Crystal record: GeMoO4 (I41md)

GeMoO4 was modelled from SnMoO4 (I41md; itself a constructed crystal) by replacing Sn by Ge.

The geometry is from r2SCAN (our DFT code, 500 eV cutoff) under symmetry constraints. Values from PBEsol (our DFT code) and the machine-learned potential MACE-MPA-0 follow a separate relaxation.

Computing times, on virtual CPUs of a shared AMD EPYC server
Method | k-points | One run
r2SCAN (our DFT code) | 7×7×7 | 2.2 min on 1 CPU
PBEsol (our DFT code) | 7×7×7 | 69 s on 1 CPU
SCAN (VASP) | 7×7×7 | not given
TASK (VASP) | 7×7×7 | not given
HSE06 (our DFT code) | 7×7×7 | 95 s on 12 CPUs
MACE-MPA-0 | n/a | under 1 s on 1 CPU
PBEsol+DMFT (w2dynamics) | 8×8×8 | not given
One run is the wall time to compute the 12-atom cell from scratch, at fixed geometry with those k-points, plus any analysis of its bands, orbitals and charges, which differs between methods. DMFT's k-points and times are for primitive cells, which can have fewer atoms, and one run covers its bands and all the iterations of its loop.

r2SCAN tends to overstate a metal's moments. r2SCAN often misses the gap of magnetic compounds like this one. The density of states is a broadened average over interpolated bands, and can be 20% or more from the value at the Fermi level itself. Bulk GeMoO4 was computed with parallel spins. At its relaxed geometry under PBEsol, the lower of two antiparallel starts ends within 15 meV per magnetic atom, so the true order is left open. That test may not hold for r2SCAN, which finds much larger moments.

The crystal is tetragonal, I41md (No. 109), with a = 6.395 Å, c = 6.098 Å. Its sites are O 8b (0.305, 0, 0.735), 8b (0.308, 0, 0.263); Mo 4a (0, 0, 0.253); Ge 4a (0, 0, 0.751).

Formation energy (eV/atom): r2SCAN gives −1.882, PBEsol gives −1.751
Spin moment per atom (μB): r2SCAN gives 0.33, PBEsol gives 0.26
Volume per atom (Å³): r2SCAN gives 10.39, PBEsol gives 10.38, MACE-MPA-0 gives 11.08
Bulk modulus (GPa): PBEsol gives 226, MACE-MPA-0 gives 200
Density of states within 0.4 eV of E_F (states/eV per atom): r2SCAN gives 0.15, PBEsol gives 0.33
Shear modulus (GPa): PBEsol gives 111, MACE-MPA-0 gives 83
Debye temperature from elasticity (K): PBEsol gives 643, MACE-MPA-0 gives 565

It has no band gap in r2SCAN, and the states at the Fermi level are mainly Mo d. Dynamical mean-field theory (PBEsol+DMFT in w2dynamics; U = 3.7 eV and J = 0.53 eV on Mo d; a static U of 8 eV on O p) describes the paramagnet at 600 K. Such results depend on U and J, and some true Mott insulators stay metals. The paramagnet is a bad metal, in which d electrons of Mo scatter too strongly to form quasiparticles, so it has no mass enhancement. It has unscreened d moments of up to 1.7 μB.

At 0 K, r2SCAN finds no imaginary vibration at the zone centre.